Relaxed structures: I-42m Cu2CdSiTe4(110) on P63/mmc MoSe2(0001)

2 cells of Cu2CdSiTe4(110) on 11 of MoSe2(0001), with [1-10] along [5-4-10]; the film is strained by +3.8% and −1.5% in the plane and −0.9% along its normal. The learned potential PET-MAD placed the film on the substrate, for up to three pairs of terminations. DFT then relaxed up to 6 Å on each side of the interface, with the rest of the substrate held and the rest of the film rigid, and the same atoms of each slab alone.

The interface (12 Cd, 24 Cu, 44 Mo, 88 Se, 12 Si and 48 Te atoms), relaxed in r2SCAN+rVV10:
228
Lattice="-1.655 8.5995 0 -11.5849 -2.8665 0 0 0 64.8" pbc="T T F"
Se -9.925 -1.911 6.748
Se -11.58 0.955 6.748
Se -8.27 0.955 6.748
Se -4.96 0.955 6.748
Se -1.65 0.955 6.748
Se -9.925 3.822 6.748
Se -6.615 3.822 6.748
Se -3.305 3.822 6.748
Se -8.27 6.688 6.748
Se -4.96 6.688 6.748
Se -1.65 6.688 6.748
Mo -11.582 -0.956 8.403
Mo -8.272 -0.956 8.403
Mo -4.962 -0.956 8.403
Mo -9.927 1.91 8.403
Mo -6.617 1.91 8.403
Mo -3.307 1.91 8.403
Mo -11.582 4.777 8.403
Mo -8.272 4.777 8.403
Mo -4.962 4.777 8.403
Mo -1.652 4.777 8.403
Mo -3.307 7.643 8.403
Se -9.928 -1.912 10.052
Se -11.582 0.954 10.052
Se -8.273 0.954 10.052
Se -4.963 0.954 10.052
Se -1.653 0.954 10.052
Se -9.928 3.821 10.052
Se -6.617 3.821 10.052
Se -3.308 3.821 10.052
Se -8.273 6.687 10.052
Se -4.963 6.687 10.052
Se -1.653 6.687 10.052
Se -11.585 -0.955 13.337
Se -8.275 -0.956 13.337
Se -4.965 -0.955 13.337
Se -9.93 1.911 13.337
Se -6.62 1.911 13.337
Se -3.31 1.911 13.337
Se -11.585 4.777 13.337
Se -8.275 4.778 13.337
Se -4.965 4.777 13.337
Se -1.655 4.777 13.337
Se -3.31 7.644 13.337
Mo -9.93 -1.911 14.996
Mo -11.585 0.956 14.996
Mo -8.275 0.956 14.996
Mo -4.965 0.956 14.996
Mo -1.655 0.956 14.996
Mo -9.93 3.822 14.996
Mo -6.62 3.822 14.996
Mo -3.31 3.822 14.996
Mo -8.275 6.689 14.996
Mo -4.965 6.689 14.996
Mo -1.655 6.689 14.996
Se -11.585 -0.955 16.655
Se -8.275 -0.956 16.655
Se -4.965 -0.955 16.655
Se -9.93 1.911 16.655
Se -6.62 1.911 16.655
Se -3.31 1.911 16.655
Se -11.585 4.777 16.655
Se -8.275 4.778 16.655
Se -4.965 4.777 16.655
Se -1.655 4.777 16.655
Se -3.31 7.644 16.655
Se -9.93 -1.911 19.9
Se -11.585 0.956 19.9
Se -8.275 0.956 19.9
Se -4.965 0.956 19.9
Se -1.655 0.956 19.9
Se -9.93 3.822 19.9
Se -6.62 3.822 19.9
Se -3.31 3.822 19.9
Se -8.275 6.689 19.9
Se -4.965 6.689 19.9
Se -1.655 6.689 19.9
Mo -11.585 -0.955 21.559
Mo -8.275 -0.956 21.559
Mo -4.965 -0.955 21.559
Mo -9.93 1.911 21.559
Mo -6.62 1.911 21.559
Mo -3.31 1.911 21.559
Mo -11.585 4.777 21.559
Mo -8.275 4.778 21.559
Mo -4.965 4.777 21.559
Mo -1.655 4.777 21.559
Mo -3.31 7.644 21.559
Se -9.93 -1.911 23.218
Se -11.585 0.956 23.218
Se -8.275 0.956 23.218
Se -4.965 0.956 23.218
Se -1.655 0.956 23.218
Se -9.93 3.822 23.218
Se -6.62 3.822 23.218
Se -3.31 3.822 23.218
Se -8.275 6.689 23.218
Se -4.965 6.689 23.218
Se -1.655 6.689 23.218
Se -11.595 -0.962 26.445
Se -11.571 4.791 26.445
Se -1.662 4.788 26.425
Se -8.277 -0.937 26.465
Se -4.963 -0.924 26.493
Se -9.929 1.919 26.45
Se -6.621 1.929 26.506
Se -3.33 1.918 26.476
Se -8.269 4.796 26.476
Se -4.995 4.815 26.474
Se -3.326 7.652 26.48
Mo -9.936 -1.902 28.11
Mo -11.604 0.953 28.086
Mo -8.293 0.964 28.129
Mo -1.65 0.971 28.125
Mo -9.937 3.829 28.118
Mo -6.626 3.846 28.149
Mo -3.319 3.864 28.092
Mo -8.283 6.717 28.125
Mo -1.636 6.688 28.09
Mo -4.975 0.97 28.166
Mo -4.976 6.706 28.158
Se -9.974 1.899 29.742
Se -3.297 1.976 29.737
Se -11.583 -0.94 29.776
Se -8.296 -0.947 29.789
Se -4.98 -0.942 29.816
Se -6.667 1.938 29.844
Se -11.59 4.784 29.767
Se -8.286 4.81 29.771
Se -4.958 4.793 29.802
Se -1.653 4.789 29.76
Se -3.255 7.639 29.779
Cu -7.534 2.122 32.135
Cu -3.012 7.704 32.206
Te -3.205 0.697 32.639
Te -9.529 3.601 32.616
Te -0.806 3.371 34.06
Te -7.443 6.207 34.126
Te -1.59 7.118 34.208
Te -6.591 1.347 34.356
Si -11.056 2.698 34.356
Si -4.511 -0.194 34.515
Cd -10.873 -1.68 34.821
Cd -5.905 4.025 34.863
Cu -1.911 2.687 36.335
Te -9.646 3.156 36.424
Cu -8.567 5.537 36.367
Te -2.953 0.273 36.461
Cu -7.971 1.229 36.528
Cu -2.907 6.954 36.452
Te -8.79 -1.238 36.653
Te -3.798 4.498 36.651
Si -10.35 -1.66 38.644
Cd -4.572 -0.275 38.642
Te -6.54 1.765 38.639
Cd -11.192 2.591 38.642
Te -0.714 2.825 38.643
Si -5.385 4.073 38.644
Te -7.334 5.692 38.643
Te -1.575 7.498 38.639
Te -8.802 -1.216 40.619
Te -3.837 4.516 40.619
Cu -7.883 1.206 40.77
Cu -2.097 2.636 40.8
Cu -8.717 5.502 40.8
Cu -2.918 6.939 40.77
Te -3.013 0.215 40.953
Te -9.633 3.081 40.953
Cd -10.365 -1.708 42.929
Si -4.558 -0.227 42.931
Te -6.507 1.392 42.93
Si -11.178 2.64 42.931
Te -0.748 3.198 42.926
Cd -5.4 4.025 42.929
Te -7.368 6.065 42.926
Te -1.542 7.125 42.93
Te -3.01 0.217 44.906
Te -9.63 3.083 44.906
Cu -7.89 1.202 45.087
Cu -2.091 2.639 45.057
Cu -8.711 5.505 45.057
Cu -2.925 6.935 45.087
Te -8.806 -1.219 45.24
Te -3.841 4.514 45.24
Si -10.35 -1.66 47.218
Cd -4.572 -0.275 47.216
Te -6.54 1.765 47.213
Cd -11.192 2.591 47.216
Te -0.714 2.825 47.217
Si -5.385 4.073 47.218
Te -7.334 5.692 47.217
Te -1.575 7.498 47.213
Te -8.802 -1.216 49.193
Te -3.837 4.516 49.193
Cu -7.883 1.206 49.344
Cu -2.918 6.939 49.344
Cu -2.097 2.636 49.374
Cu -8.717 5.502 49.374
Te -3.013 0.215 49.527
Te -9.633 3.081 49.527
Cd -10.365 -1.708 51.503
Si -4.558 -0.227 51.505
Te -6.507 1.392 51.504
Si -11.178 2.64 51.505
Te -0.748 3.198 51.5
Cd -5.4 4.025 51.503
Te -7.368 6.065 51.5
Te -1.542 7.125 51.504
Te -2.977 0.178 53.458
Cu -2.241 2.636 53.53
Te -9.597 3.044 53.458
Cu -8.861 5.502 53.53
Cu -7.708 1.197 53.812
Cu -2.743 6.93 53.812
Te -8.865 -1.176 53.861
Te -3.9 4.556 53.861
Cd -5.121 -0.103 55.223
Cd -11.741 2.764 55.223
Te -0.715 2.891 55.591
Te -7.335 5.758 55.591
Si -10.338 -1.633 55.931
Si -5.373 4.1 55.931
Te -6.745 1.93 56.096
Te -1.78 7.663 56.096
Cu -2.437 3.447 57.208
Cu -9.057 6.314 57.208
Te -9.272 -1.039 58.066
Te -4.307 4.694 58.066

The strained slab of I-42m Cu2CdSiTe4(110) alone (12 Cd, 24 Cu, 12 Si and 48 Te atoms), relaxed in r2SCAN+rVV10:
96
Lattice="-1.655 8.5995 0 -11.5849 -2.8665 0 0 0 40.32" pbc="T T F"
Te -3.452 0.354 7.167
Te -10.071 3.224 7.165
Cu -8.183 1.986 7.981
Cu -3.218 7.719 7.984
Te -0.904 3.337 9.177
Te -7.525 6.202 9.176
Si -4.504 -0.216 9.31
Si -11.123 2.653 9.309
Te -6.488 1.423 9.604
Te -1.523 7.157 9.607
Cd -10.869 -1.582 9.992
Cd -5.904 4.15 9.991
Te -3.043 0.241 11.385
Cu -1.925 2.623 11.44
Te -9.663 3.107 11.385
Cu -8.546 5.489 11.44
Cu -7.989 1.199 11.674
Cu -3.025 6.931 11.675
Te -8.748 -1.256 11.775
Te -3.784 4.477 11.775
Si -10.338 -1.674 13.732
Cd -4.56 -0.289 13.73
Te -6.528 1.75 13.728
Cd -11.18 2.577 13.73
Te -0.702 2.811 13.732
Si -5.373 4.059 13.732
Te -7.322 5.677 13.732
Te -1.563 7.484 13.728
Te -8.79 -1.231 15.707
Te -3.825 4.502 15.707
Cu -7.871 1.191 15.859
Cu -2.085 2.621 15.888
Cu -8.705 5.488 15.888
Cu -2.906 6.924 15.859
Te -3.001 0.2 16.042
Te -9.621 3.067 16.042
Cd -10.352 -1.722 18.017
Si -4.545 -0.241 18.019
Te -6.494 1.377 18.019
Si -11.165 2.625 18.019
Te -0.736 3.184 18.015
Cd -5.387 4.011 18.017
Te -7.356 6.05 18.015
Te -1.529 7.111 18.019
Te -2.998 0.203 19.994
Te -9.617 3.069 19.994
Cu -2.079 2.625 20.146
Cu -8.698 5.491 20.146
Cu -7.877 1.188 20.175
Cu -2.913 6.921 20.175
Te -8.793 -1.233 20.329
Te -3.828 4.5 20.329
Si -10.338 -1.674 22.306
Cd -4.56 -0.289 22.304
Te -6.528 1.75 22.301
Cd -11.18 2.577 22.304
Te -0.702 2.811 22.306
Si -5.373 4.059 22.306
Te -7.322 5.677 22.306
Te -1.563 7.484 22.301
Te -8.79 -1.231 24.281
Te -3.825 4.502 24.281
Cu -7.871 1.191 24.433
Cu -2.906 6.924 24.433
Cu -2.085 2.621 24.462
Cu -8.705 5.488 24.462
Te -3.001 0.2 24.616
Te -9.621 3.067 24.616
Cd -10.352 -1.722 26.591
Si -4.545 -0.241 26.593
Te -6.494 1.377 26.593
Si -11.165 2.625 26.593
Te -0.736 3.184 26.588
Cd -5.387 4.011 26.591
Te -7.356 6.05 26.588
Te -1.529 7.111 26.593
Te -2.965 0.164 28.546
Te -9.585 3.03 28.546
Cu -2.229 2.622 28.618
Cu -8.849 5.488 28.618
Te -8.852 -1.191 28.949
Cu -7.696 1.183 28.901
Te -3.887 4.542 28.949
Cu -2.731 6.916 28.901
Cd -5.108 -0.117 30.311
Cd -11.728 2.749 30.311
Te -0.702 2.877 30.68
Te -7.322 5.744 30.68
Si -10.325 -1.647 31.02
Si -5.36 4.086 31.02
Te -6.732 1.916 31.184
Te -1.767 7.649 31.184
Cu -2.425 3.433 32.296
Cu -9.045 6.299 32.296
Te -9.26 -1.054 33.154
Te -4.295 4.679 33.154
